Relaxed surfaces of Sr6O6K13 (P4/mmm)

Miller indices refer to the conventional cell with roughly a = 5.1 Å, c = 46.8 Å. A slab's termination, or an adsorbate's site, needn't be the most stable one. Unless it was free, the lattice is the bulk crystal's, which may come from another functional.

A (001) slab (13 K, 6 O and 6 Sr atoms), relaxed in r2SCAN with the first 15 atoms held:
25
Lattice="5.0805 0 0 0 5.0805 0 0 0 59.2299" pbc="T T F"
O 2.54 2.54 12.875
O 0 0 13.041
Sr 2.54 0 12.995
Sr 0 2.54 12.995
K 0 0 16.101
K 2.54 2.54 19.01
K 0 0 21.961
K 2.54 2.54 24.905
K 0 0 27.861
K 2.54 2.54 30.803
K 0 0 33.775
K 2.54 2.54 36.748
K 0 0 39.689
K 2.54 2.54 42.645
K 0 0 45.589
Sr 2.54 0 7.841
Sr 0 2.54 7.841
O 0 0 7.926
O 2.54 2.54 7.869
Sr 0 0 10.43
O 2.54 0 10.412
O 0 2.54 10.412
Sr 2.54 2.54 10.4
K 2.54 2.54 48.512
K 0 0 51.513

A (001) slab (13 K, 6 O and 6 Sr atoms), relaxed in r2SCAN with the first 18 atoms held:
25
Lattice="5.0805 0 0 0 5.0805 0 0 0 59.3801" pbc="T T F"
K 2.54 2.54 13.675
K 0 0 16.631
K 2.54 2.54 19.573
K 0 0 22.545
K 2.54 2.54 25.518
K 0 0 28.459
K 2.54 2.54 31.415
K 0 0 34.359
K 2.54 2.54 37.311
K 0 0 40.22
O 0 0 43.279
Sr 2.54 0 43.325
Sr 0 2.54 43.325
O 2.54 2.54 43.446
Sr 0 0 45.91
O 2.54 0 45.91
O 0 2.54 45.91
Sr 2.54 2.54 45.91
K 2.54 2.54 7.766
K 0 0 10.753
O 2.54 2.54 48.371
O 0 0 48.54
Sr 2.54 0 48.499
Sr 0 2.54 48.499
K 0 0 51.676
